Relaxed point defects in Mg3N2 (Ia-3)

Each is one defect in a periodic cell, named by the atoms that it adds and removes. Nearby atoms may have rearranged, and its site needn't be the most stable one. Unless it was free, the lattice is the bulk crystal's, which may come from another functional.

Mn in place of one Mg atom (Mg47MnN32, atomic moments summing to 4.5 μB), loosely relaxed in r2SCAN:
80
Lattice="0 0 -9.9319 0 9.9319 0 9.9319 0 0" pbc="T T T"
Mg 3.587 1.314 -8.964
Mg 6.343 3.652 -8.961
Mg 1.38 6.281 -8.958
Mg 8.555 8.619 -8.964
Mg 6.281 0.976 -8.557
Mg 8.959 1.379 -8.622
Mg 0.975 3.587 -8.621
Mg 3.654 3.994 -8.552
Mg 8.619 5.941 -8.559
Mg 5.942 6.347 -8.622
Mg 3.995 8.554 -8.622
Mg 1.315 8.96 -8.554
N 4.966 2.483 -7.758
N 0 7.449 -7.757
N 2.792 0.001 -7.453
N 2.178 4.966 -7.451
N 7.146 4.969 -7.453
N 7.751 9.929 -7.452
N 0.002 2.484 -7.15
N 4.966 7.449 -7.149
Mg 8.616 3.992 -6.351
Mg 1.32 0.978 -6.349
Mg 4.003 1.374 -6.287
Mg 5.937 3.588 -6.281
Mg 3.651 5.939 -6.345
Mg 0.974 6.346 -6.282
Mg 8.95 8.544 -6.289
Mg 6.278 8.96 -6.346
Mg 8.562 1.317 -5.939
Mg 1.369 3.651 -5.933
Mg 6.344 6.281 -5.942
Mg 3.587 8.617 -5.945
N 2.499 2.184 -4.986
N 7.446 2.784 -4.971
N 4.968 4.969 -4.968
N 9.93 4.973 -4.972
N 2.484 7.148 -4.965
N 7.449 7.754 -4.967
N 0.003 9.912 -4.99
N 4.962 9.93 -4.968
Mg 6.336 1.313 -3.996
Mg 3.59 3.658 -3.993
Mg 8.55 6.275 -3.994
Mg 1.381 8.622 -3.997
Mn 0.919 1.396 -3.659
Mg 8.975 3.575 -3.666
Mg 3.994 6.346 -3.654
Mg 5.939 8.553 -3.656
Mg 3.635 0.982 -3.597
Mg 6.284 3.991 -3.592
Mg 1.313 5.944 -3.589
Mg 8.624 8.961 -3.587
N 4.963 2.483 -2.788
N 0 7.451 -2.79
N 7.147 0.002 -2.488
N 2.786 4.967 -2.485
N 7.756 4.964 -2.485
N 2.181 9.927 -2.482
N 9.928 2.499 -2.154
N 4.97 7.45 -2.179
Mg 8.623 0.973 -1.381
Mg 1.317 4.001 -1.372
Mg 6.28 5.938 -1.385
Mg 3.659 8.955 -1.38
Mg 5.938 1.377 -1.317
Mg 3.994 3.587 -1.314
Mg 8.96 6.346 -1.317
Mg 0.971 8.552 -1.313
Mg 1.383 1.318 -0.98
Mg 8.549 3.658 -0.975
Mg 3.591 6.279 -0.975
Mg 6.349 8.621 -0.977
N 0.002 0 -0.003
N 4.968 -0.001 -0.002
N 7.448 2.182 -0.003
N 2.487 2.79 -0.002
N -0.001 4.97 -0.001
N 4.968 4.967 -0.002
N 7.449 7.145 -0.006
N 2.485 7.752 -0.005

Mn in place of one Mg atom (Mg47MnN32, charge +2, atomic moments summing to 2.8 μB), loosely relaxed in r2SCAN:
80
Lattice="0 0 -9.9319 0 9.9319 0 9.9319 0 0" pbc="T T T"
Mg 3.595 1.324 -8.961
Mg 6.337 3.658 -8.953
Mg 1.384 6.28 -8.965
Mg 8.553 8.62 -8.966
Mg 6.289 0.971 -8.557
Mg 8.966 1.387 -8.618
Mg 0.977 3.587 -8.615
Mg 8.616 5.943 -8.564
Mg 5.941 6.353 -8.625
Mg 4 8.562 -8.622
Mg 1.316 8.96 -8.556
Mg 3.654 4.001 -8.55
N 0.009 7.454 -7.76
N 4.962 2.476 -7.748
N 7.14 4.976 -7.458
N 2.784 0.009 -7.446
N 7.775 0.006 -7.431
N 2.174 4.954 -7.44
N 0.003 2.486 -7.142
N 4.964 7.457 -7.146
Mg 1.302 0.985 -6.402
Mg 8.604 4.013 -6.365
Mg 4.027 1.324 -6.308
Mg 5.936 3.591 -6.28
Mg 3.653 5.934 -6.347
Mg 0.974 6.341 -6.286
Mg 8.94 8.528 -6.304
Mg 6.277 8.965 -6.347
Mg 8.543 1.353 -5.951
Mg 1.328 3.664 -5.933
Mg 6.343 6.286 -5.947
Mg 3.582 8.603 -5.946
N 4.952 0.006 -4.963
N 7.449 2.793 -4.972
N 4.951 4.955 -4.966
N 9.927 4.968 -4.97
N 2.477 7.146 -4.967
N 7.471 7.778 -4.968
N 0.079 0.112 -4.875
N 2.337 2.102 -4.855
Mg 6.358 1.317 -4.001
Mg 3.576 3.668 -3.952
Mg 8.558 6.274 -4.006
Mg 1.38 8.575 -4.003
Mg 8.966 3.574 -3.701
Mg 3.991 6.348 -3.66
Mg 5.937 8.557 -3.658
Mg 3.702 0.975 -3.579
Mn 1.018 1.321 -3.642
Mg 6.279 3.987 -3.596
Mg 1.313 5.928 -3.59
Mg 8.61 8.95 -3.551
N 4.952 2.478 -2.799
N 0.005 7.461 -2.801
N 7.144 0.007 -2.489
N 2.096 0.092 -2.541
N 7.778 4.938 -2.486
N 2.787 4.967 -2.482
N 0.131 2.358 -2.327
N 4.953 7.468 -2.189
Mg 8.607 0.935 -1.367
Mg 1.353 4.012 -1.361
Mg 6.28 5.94 -1.388
Mg 3.658 8.959 -1.366
Mg 5.941 1.384 -1.325
Mg 4.008 3.59 -1.304
Mg 8.963 6.346 -1.327
Mg 0.919 8.538 -1.294
Mg 3.59 6.285 -0.982
Mg 6.345 8.622 -0.98
Mg 1.389 1.313 -0.915
Mg 8.505 3.698 -0.939
N 0.001 0.012 -0.006
N 4.959 0.012 -0.013
N 7.468 2.183 -0.017
N 2.482 2.79 -0.002
N 0.004 4.948 -0.023
N 4.967 4.969 -0.005
N 7.457 7.147 -0.019
N 2.471 7.78 -0.033

Mn in place of one Mg atom (Mg47MnN32, charge +4, atomic moments summing to 1 μB), relaxed in r2SCAN:
80
Lattice="0 0 -9.9319 0 9.9319 0 9.9319 0 0" pbc="T T T"
Mg 3.601 1.335 -8.967
Mg 1.39 6.278 -8.968
Mg 8.553 8.619 -9
Mg 6.326 3.66 -8.943
Mg 6.301 0.967 -8.568
Mg 8.98 1.39 -8.621
Mg 0.98 3.582 -8.608
Mg 8.611 5.941 -8.571
Mg 5.939 6.357 -8.627
Mg 4.009 8.558 -8.616
Mg 3.657 4.01 -8.547
Mg 1.325 8.966 -8.549
N 4.971 2.475 -7.76
N 0.011 7.457 -7.78
N 7.138 4.98 -7.462
N 2.782 0.027 -7.421
N 2.166 4.946 -7.439
N 7.794 9.926 -7.43
N 0.013 2.467 -7.116
N 4.962 7.463 -7.14
Mg 1.313 1.005 -6.4
Mg 4.116 1.282 -6.35
Mg 8.593 4.025 -6.368
Mg 3.652 5.93 -6.353
Mg 8.848 8.425 -6.366
Mg 5.928 3.6 -6.28
Mg 0.978 6.346 -6.295
Mg 6.26 8.967 -6.348
Mg 8.499 1.366 -5.964
Mg 1.312 3.692 -5.924
Mg 6.331 6.283 -5.948
Mg 3.579 8.594 -5.939
N 4.952 0.01 -4.962
N 7.443 2.8 -4.978
N 4.945 4.959 -4.965
N 9.921 4.973 -4.974
N 2.468 7.14 -4.973
N 7.466 7.783 -4.962
N 0.108 0.229 -4.706
N 2.255 2.121 -4.713
Mg 6.374 1.325 -3.996
Mg 8.554 6.266 -4.017
Mg 1.386 8.529 -3.996
Mg 3.596 3.698 -3.93
Mg 8.954 3.572 -3.727
Mg 3.988 6.359 -3.662
Mg 5.921 8.563 -3.658
Mg 3.754 0.981 -3.572
Mn 1.082 1.263 -3.634
Mg 6.281 3.994 -3.602
Mg 1.311 5.909 -3.597
Mg 8.57 8.923 -3.515
N 4.957 2.487 -2.804
N 0.004 7.47 -2.811
N 2.088 0.111 -2.607
N 7.129 0.01 -2.486
N 0.212 2.261 -2.488
N 7.79 4.932 -2.492
N 2.788 4.977 -2.48
N 4.948 7.473 -2.19
Mg 8.581 0.92 -1.367
Mg 6.273 5.944 -1.395
Mg 3.682 8.939 -1.353
Mg 5.93 1.389 -1.324
Mg 4.02 3.595 -1.301
Mg 1.375 4.049 -1.344
Mg 8.959 6.347 -1.336
Mg 0.909 8.505 -1.277
Mg 3.593 6.285 -0.979
Mg 6.342 8.619 -0.981
Mg 1.416 1.302 -0.905
Mg 8.43 3.757 -0.891
N 0.015 0.027 -0.032
N 4.954 0.016 -0.01
N 7.482 2.179 -0.019
N 2.471 2.79 -0.015
N 0.001 4.936 -0.03
N 4.967 4.971 -0.006
N 7.463 7.145 -0.033
N 2.47 7.797 -0.035

Mn in place of one Mg atom (Mg47MnN32, charge +4, atomic moments summing to 1.1 μB), loosely relaxed in HSE06:
80
Lattice="0 0 -9.9319 0 9.9319 0 9.9319 0 0" pbc="T T T"
Mg 3.602 1.336 -8.967
Mg 1.393 6.278 -8.971
Mg 8.555 8.62 -9.005
Mg 6.327 3.66 -8.941
Mg 6.301 0.965 -8.571
Mg 8.979 1.39 -8.623
Mg 0.983 3.58 -8.606
Mg 8.61 5.941 -8.572
Mg 5.942 6.358 -8.627
Mg 4.009 8.56 -8.618
Mg 3.657 4.012 -8.547
Mg 1.328 8.968 -8.549
N 4.972 2.476 -7.76
N 0.014 7.455 -7.782
N 7.139 4.982 -7.46
N 2.784 0.03 -7.422
N 2.164 4.941 -7.438
N 7.798 9.924 -7.433
N 0.009 2.465 -7.112
N 4.963 7.463 -7.143
Mg 1.32 1.005 -6.404
Mg 4.123 1.28 -6.352
Mg 8.588 4.024 -6.368
Mg 3.654 5.927 -6.356
Mg 8.84 8.416 -6.375
Mg 6.259 8.968 -6.35
Mg 5.925 3.6 -6.278
Mg 0.983 6.344 -6.298
Mg 8.484 1.367 -5.971
Mg 1.312 3.689 -5.919
Mg 6.327 6.284 -5.946
Mg 3.583 8.59 -5.942
N 4.955 0.012 -4.962
N 7.439 2.8 -4.977
N 4.94 4.954 -4.966
N 9.917 4.974 -4.973
N 2.47 7.137 -4.977
N 7.468 7.786 -4.959
N 0.113 0.244 -4.69
N 2.238 2.118 -4.698
Mg 6.372 1.328 -3.992
Mg 8.548 6.266 -4.018
Mg 1.405 8.526 -3.997
Mg 3.594 3.69 -3.924
Mg 8.943 3.573 -3.729
Mg 3.991 6.353 -3.661
Mg 5.917 8.563 -3.656
Mg 3.756 0.981 -3.57
Mn 1.075 1.255 -3.629
Mg 6.276 3.995 -3.598
Mg 1.315 5.908 -3.6
Mg 8.562 8.927 -3.512
N 4.958 2.486 -2.797
N 0.007 7.476 -2.819
N 2.076 0.118 -2.616
N 7.127 0.01 -2.485
N 0.228 2.26 -2.505
N 7.796 4.934 -2.491
N 2.783 4.975 -2.478
N 4.949 7.47 -2.193
Mg 8.576 0.917 -1.365
Mg 6.273 5.944 -1.395
Mg 3.681 8.937 -1.356
Mg 5.929 1.39 -1.323
Mg 4.024 3.595 -1.297
Mg 1.381 4.047 -1.338
Mg 8.959 6.349 -1.334
Mg 0.911 8.512 -1.277
Mg 3.594 6.286 -0.978
Mg 6.339 8.618 -0.98
Mg 1.429 1.302 -0.899
Mg 8.427 3.76 -0.889
N 0.017 0.034 -0.034
N 4.951 0.018 -0.015
N 7.484 2.181 -0.022
N 2.474 2.792 -0.008
N 0.002 4.931 -0.033
N 4.969 4.972 -0.004
N 7.466 7.146 -0.036
N 2.468 7.8 -0.038

Mn in place of one Mg atom (Mg47MnN32, charge +3, atomic moments summing to 2 μB), relaxed in HSE06:
80
Lattice="0 0 -9.9319 0 9.9319 0 9.9319 0 0" pbc="T T T"
Mg 3.593 1.332 -8.968
Mg 1.389 6.279 -8.971
Mg 8.557 8.622 -8.989
Mg 6.33 3.659 -8.948
Mg 6.299 0.965 -8.562
Mg 8.979 1.39 -8.618
Mg 0.974 3.58 -8.611
Mg 8.611 5.938 -8.569
Mg 5.939 6.357 -8.625
Mg 4.004 8.561 -8.618
Mg 1.32 8.97 -8.551
Mg 3.651 4.008 -8.55
N 4.966 2.475 -7.757
N 0.011 7.456 -7.774
N 7.135 4.978 -7.46
N 2.782 0.025 -7.427
N 7.795 0.002 -7.425
N 2.166 4.946 -7.44
N 0.011 2.476 -7.126
N 4.963 7.462 -7.14
Mg 1.305 1 -6.396
Mg 8.597 4.022 -6.37
Mg 3.65 5.929 -6.353
Mg 4.085 1.298 -6.334
Mg 5.929 3.594 -6.279
Mg 0.972 6.343 -6.293
Mg 8.878 8.458 -6.343
Mg 6.269 8.97 -6.348
Mg 8.526 1.366 -5.949
Mg 1.314 3.682 -5.921
Mg 6.336 6.285 -5.943
Mg 3.578 8.597 -5.939
N 4.957 0.011 -4.963
N 7.443 2.801 -4.977
N 4.944 4.955 -4.966
N 9.921 4.976 -4.975
N 2.47 7.14 -4.974
N 7.47 7.785 -4.962
N 0.099 0.201 -4.736
N 2.279 2.114 -4.741
Mg 6.376 1.323 -3.997
Mg 8.554 6.269 -4.013
Mg 1.379 8.539 -3.996
Mg 3.585 3.684 -3.935
Mg 8.964 3.572 -3.722
Mg 3.989 6.356 -3.662
Mg 5.93 8.559 -3.657
Mg 3.747 0.976 -3.57
Mn 1.069 1.282 -3.637
Mg 6.281 3.993 -3.598
Mg 1.31 5.914 -3.594
Mg 8.593 8.937 -3.523
N 4.96 2.484 -2.8
N 0.004 7.46 -2.807
N 2.086 0.107 -2.604
N 7.134 0.007 -2.486
N 0.18 2.28 -2.46
N 7.786 4.934 -2.49
N 2.791 4.975 -2.481
N 4.95 7.47 -2.19
Mg 8.598 0.921 -1.373
Mg 1.37 4.034 -1.359
Mg 6.276 5.941 -1.394
Mg 3.67 8.947 -1.366
Mg 5.936 1.387 -1.324
Mg 4.017 3.592 -1.302
Mg 8.964 6.346 -1.336
Mg 0.906 8.516 -1.284
Mg 3.59 6.286 -0.979
Mg 6.344 8.619 -0.978
Mg 1.403 1.303 -0.913
Mg 8.443 3.741 -0.908
N 0.012 0.023 -0.02
N 4.953 0.016 -0.013
N 7.478 2.178 -0.021
N 2.471 2.79 -0.013
N 0.001 4.933 -0.034
N 4.966 4.97 -0.005
N 7.463 7.144 -0.027
N 2.468 7.797 -0.038

Mn in place of one Mg atom (Mg47MnN32, charge +2, atomic moments summing to 2.9 μB), loosely relaxed in HSE06:
80
Lattice="0 0 -9.9319 0 9.9319 0 9.9319 0 0" pbc="T T T"
N 2.482 2.794 -9.928
Mg 3.596 1.326 -8.963
Mg 6.337 3.659 -8.954
Mg 1.386 6.282 -8.967
Mg 8.553 8.618 -8.964
Mg 6.29 0.97 -8.559
Mg 8.962 1.389 -8.618
Mg 0.974 3.587 -8.613
Mg 8.616 5.942 -8.565
Mg 5.943 6.351 -8.625
Mg 4.001 8.559 -8.622
Mg 1.319 8.957 -8.556
Mg 3.659 4.004 -8.548
N 0.01 7.453 -7.758
N 4.962 2.475 -7.746
N 7.143 4.974 -7.457
N 2.787 0.011 -7.448
N 7.777 0.008 -7.432
N 2.175 4.95 -7.441
N 0.002 2.486 -7.144
N 4.968 7.458 -7.147
Mg 1.298 0.981 -6.413
Mg 8.603 4.013 -6.362
Mg 4.028 1.325 -6.305
Mg 5.937 3.591 -6.279
Mg 3.655 5.933 -6.35
Mg 0.976 6.339 -6.287
Mg 8.941 8.531 -6.302
Mg 6.281 8.965 -6.346
Mg 8.542 1.353 -5.951
Mg 1.328 3.663 -5.934
Mg 6.345 6.284 -5.945
Mg 3.585 8.601 -5.948
N 4.952 0.005 -4.963
N 7.449 2.791 -4.97
N -0.001 4.968 -4.969
N 4.948 4.951 -4.965
N 2.477 7.147 -4.969
N 7.474 7.779 -4.964
N 0.086 0.117 -4.873
N 2.327 2.091 -4.852
Mg 6.359 1.317 -4.001
Mg 3.574 3.662 -3.953
Mg 8.558 6.271 -4.009
Mg 1.379 8.571 -4.002
Mg 8.964 3.579 -3.701
Mg 3.989 6.347 -3.66
Mg 5.938 8.558 -3.659
Mg 3.706 0.972 -3.576
Mn 1.008 1.327 -3.647
Mg 6.281 3.988 -3.595
Mg 1.314 5.93 -3.59
Mg 8.609 8.955 -3.55
N 4.955 2.478 -2.798
N 0 7.461 -2.802
N 7.143 0.007 -2.488
N 2.078 0.108 -2.545
N 7.781 4.94 -2.484
N 2.785 4.964 -2.485
N 0.137 2.354 -2.331
N 4.952 7.471 -2.191
Mg 8.607 0.932 -1.364
Mg 1.355 4.011 -1.361
Mg 6.279 5.939 -1.388
Mg 3.654 8.963 -1.371
Mg 5.939 1.384 -1.323
Mg 4.009 3.589 -1.304
Mg 8.966 6.345 -1.325
Mg 0.915 8.54 -1.294
Mg 3.59 6.284 -0.984
Mg 6.344 8.622 -0.978
Mg 1.387 1.316 -0.901
Mg 8.51 3.694 -0.941
N 0.002 0.012 0
N 4.956 0.012 -0.015
N 7.467 2.184 -0.02
N 0.007 4.946 -0.024
N 4.967 4.971 -0.006
N 7.458 7.147 -0.022
N 2.471 7.783 -0.039

Mn in place of one Mg atom (Mg47MnN32, charge +1, atomic moments summing to 3.7 μB), relaxed in HSE06:
80
Lattice="0 0 -9.9319 0 9.9319 0 9.9319 0 0" pbc="T T T"
Mg 3.589 1.314 -8.97
Mg 6.347 3.655 -8.963
Mg 1.386 6.275 -8.959
Mg 8.559 8.619 -8.964
Mg 6.288 0.969 -8.556
Mg 8.967 1.385 -8.625
Mg 0.974 3.583 -8.622
Mg 3.655 3.996 -8.55
Mg 8.618 5.938 -8.561
Mg 5.941 6.349 -8.621
Mg 4.003 8.553 -8.619
Mg 1.322 8.954 -8.563
N 0.007 7.454 -7.754
N 4.96 2.475 -7.748
N 7.14 4.972 -7.454
N 2.789 0.006 -7.45
N 7.774 0.008 -7.436
N 2.174 4.952 -7.441
N 9.93 2.489 -7.148
N 4.969 7.454 -7.141
Mg 1.303 0.981 -6.412
Mg 8.605 4.011 -6.36
Mg 4.008 1.342 -6.291
Mg 5.933 3.59 -6.282
Mg 3.652 5.933 -6.347
Mg 0.973 6.348 -6.281
Mg 8.961 8.55 -6.29
Mg 6.282 8.968 -6.346
Mg 8.543 1.347 -5.947
Mg 1.338 3.665 -5.935
Mg 6.346 6.286 -5.94
Mg 3.584 8.606 -5.942
N 4.953 0.005 -4.965
N 7.444 2.794 -4.971
N 4.951 4.955 -4.967
N 9.924 4.976 -4.973
N 2.48 7.146 -4.967
N 7.47 7.782 -4.968
N 0.056 0.08 -4.914
N 2.371 2.131 -4.903
Mg 6.341 1.318 -4
Mg 3.57 3.658 -3.967
Mg 8.553 6.284 -4.002
Mg 1.407 8.611 -3.977
Mn 0.928 1.403 -3.71
Mg 8.957 3.595 -3.687
Mg 3.992 6.348 -3.655
Mg 5.935 8.556 -3.654
Mg 3.653 0.953 -3.565
Mg 6.274 3.992 -3.59
Mg 1.312 5.942 -3.588
Mg 8.618 8.956 -3.553
N 4.949 2.476 -2.798
N 0 7.458 -2.797
N 2.165 0 -2.487
N 7.142 0.005 -2.487
N 2.786 4.967 -2.483
N 7.766 4.958 -2.49
N 0.062 2.446 -2.262
N 4.971 7.45 -2.181
Mg 8.616 0.945 -1.37
Mg 1.337 4.009 -1.367
Mg 6.284 5.935 -1.385
Mg 3.655 8.949 -1.375
Mg 5.935 1.379 -1.322
Mg 4.001 3.584 -1.308
Mg 8.965 6.35 -1.32
Mg 0.967 8.542 -1.306
Mg 1.403 1.301 -0.982
Mg 8.545 3.666 -0.98
Mg 3.593 6.278 -0.971
Mg 6.348 8.616 -0.972
N 0.006 0.007 -0.006
N 4.97 0.002 -0.003
N 7.463 2.181 -0.017
N 2.481 2.787 -0.005
N 0.003 4.955 -0.014
N 4.97 4.962 -0.002
N 7.457 7.144 -0.008
N 2.486 7.752 -0.002

Mn in place of one Mg atom (Mg47MnN32, atomic moments summing to 4.5 μB), relaxed in HSE06:
80
Lattice="0 0 -9.9319 0 9.9319 0 9.9319 0 0" pbc="T T T"
N 7.446 2.18 -9.931
N 2.484 2.791 -9.929
Mg 3.587 1.312 -8.966
Mg 6.343 3.655 -8.964
Mg 1.381 6.281 -8.961
Mg 8.556 8.618 -8.964
Mg 6.281 0.971 -8.556
Mg 8.96 1.38 -8.618
Mg 0.97 3.586 -8.617
Mg 3.655 3.997 -8.552
Mg 8.62 5.939 -8.558
Mg 5.939 6.347 -8.623
Mg 3.998 8.555 -8.624
Mg 1.315 8.96 -8.556
N 4.967 2.483 -7.761
N 0.003 7.447 -7.756
N 2.793 0.001 -7.453
N 2.178 4.966 -7.452
N 7.146 4.97 -7.454
N 7.752 9.928 -7.452
N 4.965 7.45 -7.151
N 0.002 2.484 -7.142
Mg 1.318 0.97 -6.355
Mg 8.616 3.997 -6.352
Mg 4.004 1.377 -6.288
Mg 5.939 3.589 -6.283
Mg 3.654 5.937 -6.347
Mg 0.97 6.342 -6.281
Mg 8.953 8.545 -6.287
Mg 6.278 8.961 -6.347
Mg 8.557 1.313 -5.939
Mg 1.377 3.655 -5.935
Mg 6.343 6.281 -5.943
Mg 3.588 8.616 -5.943
N 4.964 0 -4.969
N 2.494 2.18 -4.988
N 7.451 2.786 -4.971
N 0 4.966 -4.967
N 4.969 4.967 -4.966
N 2.483 7.147 -4.969
N 7.448 7.754 -4.967
N 0.001 9.915 -4.985
Mg 6.341 1.315 -3.999
Mg 3.588 3.654 -3.997
Mg 8.55 6.277 -3.999
Mg 1.382 8.619 -3.997
Mn 0.932 1.398 -3.654
Mg 8.965 3.585 -3.657
Mg 3.994 6.348 -3.656
Mg 5.936 8.552 -3.659
Mg 3.64 0.978 -3.596
Mg 6.287 3.993 -3.589
Mg 1.315 5.944 -3.588
Mg 8.62 8.96 -3.588
N 4.965 2.483 -2.791
N 9.929 7.451 -2.792
N 7.143 0 -2.489
N 2.788 4.966 -2.486
N 7.756 4.974 -2.482
N 2.183 9.927 -2.482
N 9.924 2.497 -2.154
N 4.971 7.45 -2.181
Mg 8.615 0.972 -1.378
Mg 1.318 4.002 -1.373
Mg 6.278 5.939 -1.383
Mg 3.657 8.956 -1.382
Mg 5.938 1.38 -1.319
Mg 3.993 3.584 -1.316
Mg 8.965 6.349 -1.313
Mg 0.973 8.553 -1.315
Mg 1.385 1.316 -0.975
Mg 8.545 3.659 -0.972
Mg 3.589 6.28 -0.975
Mg 6.35 8.62 -0.974
N 0.001 0.002 -0.004
N 4.968 0.001 -0.007
N 0.002 4.967 0
N 4.965 4.967 -0.005
N 7.45 7.144 -0.006
N 2.486 7.753 -0.004

Mn in place of one Mg atom (Mg47MnN32, charge -1, atomic moments summing to 4.2 μB), relaxed in HSE06:
80
Lattice="0 0 -9.9319 0 9.9319 0 9.9319 0 0" pbc="T T T"
Mg 3.589 1.317 -8.97
Mg 6.343 3.651 -8.969
Mg 1.38 6.282 -8.966
Mg 8.556 8.618 -8.969
Mg 6.283 0.966 -8.557
Mg 8.966 1.378 -8.621
Mg 0.968 3.587 -8.617
Mg 3.651 3.999 -8.554
Mg 8.618 5.932 -8.556
Mg 5.935 6.345 -8.621
Mg 4.003 8.553 -8.618
Mg 1.317 8.965 -8.556
N 4.967 2.483 -7.765
N 0.001 7.448 -7.765
N 2.798 0 -7.454
N 7.76 0 -7.45
N 2.172 4.964 -7.45
N 7.139 4.967 -7.454
N -0.001 2.483 -7.144
N 4.968 7.449 -7.142
Mg 1.321 0.971 -6.353
Mg 4.006 1.376 -6.289
Mg 5.93 3.589 -6.284
Mg 8.615 4 -6.348
Mg 3.651 5.931 -6.347
Mg 0.967 6.347 -6.286
Mg 8.961 8.546 -6.289
Mg 6.281 8.968 -6.347
Mg 8.56 1.319 -5.93
Mg 1.369 3.647 -5.928
Mg 6.344 6.281 -5.936
Mg 3.588 8.615 -5.937
N 4.962 0 -4.969
N 2.494 2.175 -4.981
N 7.445 2.793 -4.97
N 4.966 4.969 -4.967
N 9.931 4.974 -4.973
N 2.485 7.139 -4.968
N 7.447 7.76 -4.968
N 0.003 9.912 -4.992
Mg 6.34 1.314 -4.003
Mg 3.59 3.652 -4
Mg 8.553 6.281 -4.003
Mg 1.381 8.618 -4.004
Mn 0.907 1.4 -3.655
Mg 8.976 3.582 -3.662
Mg 4.001 6.348 -3.652
Mg 5.933 8.556 -3.654
Mg 3.637 0.971 -3.592
Mg 6.284 4 -3.59
Mg 1.314 5.936 -3.59
Mg 8.62 8.969 -3.591
N 4.966 2.482 -2.795
N -0.001 7.452 -2.797
N 7.14 0.001 -2.487
N 2.793 4.969 -2.486
N 7.762 4.968 -2.486
N 2.174 9.925 -2.482
N 4.972 7.45 -2.174
N 9.924 2.501 -2.145
Mg 8.618 0.967 -1.381
Mg 1.318 4.008 -1.376
Mg 6.283 5.932 -1.383
Mg 3.658 8.964 -1.382
Mg 5.931 1.377 -1.319
Mg 4.001 3.588 -1.319
Mg 8.969 6.345 -1.318
Mg 0.966 8.552 -1.317
Mg 1.381 1.318 -0.969
Mg 8.55 3.656 -0.966
Mg 3.591 6.282 -0.97
Mg 6.348 8.618 -0.969
N 0.003 0 -0.004
N 7.446 2.174 -0.002
N 2.486 2.797 -0.002
N 0.002 4.968 0.001
N 4.966 4.967 -0.003
N 7.451 7.138 -0.005
N 2.487 7.759 -0.003
N 4.968 9.93 -0.002

Mn in place of one Mg atom (Mg47MnN32, charge +5), loosely relaxed in HSE06:
80
Lattice="0 0 -9.9319 0 9.9319 0 9.9319 0 0" pbc="T T T"
Mg 3.603 1.344 -8.98
Mg 1.392 6.278 -8.961
Mg 8.557 8.62 -9.014
Mg 6.325 3.657 -8.944
Mg 6.31 0.965 -8.582
Mg 8.986 1.392 -8.628
Mg 0.975 3.58 -8.608
Mg 8.608 5.938 -8.571
Mg 5.935 6.362 -8.626
Mg 4.013 8.56 -8.608
Mg 3.654 4.014 -8.544
Mg 1.327 8.965 -8.539
N 4.978 2.476 -7.774
N 0.012 7.457 -7.791
N 7.13 4.983 -7.462
N 2.785 0.037 -7.417
N 2.159 4.944 -7.437
N 7.801 9.923 -7.434
N 0.014 2.464 -7.106
N 4.957 7.467 -7.13
Mg 1.316 1.014 -6.429
Mg 4.172 1.25 -6.394
Mg 8.585 4.039 -6.375
Mg 3.648 5.927 -6.356
Mg 8.801 8.372 -6.401
Mg 6.258 8.966 -6.353
Mg 5.916 3.605 -6.282
Mg 0.975 6.362 -6.297
Mg 8.47 1.381 -5.994
Mg 1.292 3.721 -5.943
Mg 6.325 6.282 -5.945
Mg 3.569 8.591 -5.934
N 4.95 0.016 -4.959
N 7.444 2.805 -4.979
N 4.94 4.961 -4.962
N 9.917 4.979 -4.979
N 2.465 7.138 -4.972
N 7.461 7.788 -4.955
N 0.142 0.292 -4.636
N 2.184 2.123 -4.636
Mg 6.396 1.328 -3.996
Mg 8.551 6.267 -4.02
Mg 1.392 8.5 -3.985
Mg 3.611 3.724 -3.913
Mg 8.95 3.586 -3.745
Mg 3.988 6.37 -3.658
Mg 5.916 8.559 -3.654
Mg 3.798 0.971 -3.558
Mn 1.127 1.235 -3.632
Mg 6.284 4.002 -3.604
Mg 1.309 5.894 -3.598
Mg 8.556 8.904 -3.495
N 4.953 2.487 -2.812
N 0.013 7.478 -2.812
N 2.072 0.146 -2.643
N 0.245 2.192 -2.589
N 7.128 0.013 -2.487
N 7.8 4.926 -2.497
N 2.791 4.981 -2.477
N 4.948 7.474 -2.188
Mg 6.274 5.941 -1.397
Mg 8.563 0.892 -1.345
Mg 5.925 1.393 -1.325
Mg 4.026 3.593 -1.298
Mg 1.4 4.103 -1.307
Mg 8.955 6.34 -1.343
Mg 3.698 8.913 -1.325
Mg 0.888 8.468 -1.241
Mg 3.6 6.285 -0.97
Mg 6.345 8.613 -0.977
Mg 1.414 1.3 -0.882
Mg 8.403 3.777 -0.872
N 0.024 0.03 -0.041
N 4.951 0.019 -0.016
N 7.488 2.174 -0.029
N 2.461 2.793 -0.025
N 9.93 4.934 -0.03
N 4.968 4.968 -0.006
N 7.469 7.141 -0.038
N 2.469 7.801 -0.031
